Relaxed crystal structures

CdVO3 (Pnma), relaxed in r2SCAN:
{"group": "Pnma", "cell": {"a": 5.322, "b": 7.549, "c": 5.257}, "sites": [["Cd", "4c", 0.0363, 0.25, 0.4912], ["V", "4a", 0, 0, 0], ["O", "4c", 0.4748, 0.25, 0.5889], ["O", "8d", 0.2123, 0.5449, 0.7012]]}

TmVO3 (Pnma), relaxed in r2SCAN:
{"group": "Pnma", "cell": {"a": 5.631, "b": 7.461, "c": 5.181}, "sites": [["Tm", "4c", 0.0746, 0.25, 0.4783], ["V", "4a", 0, 0, 0], ["O", "4c", 0.4506, 0.25, 0.623], ["O", "8d", 0.1875, 0.5602, 0.691]]}
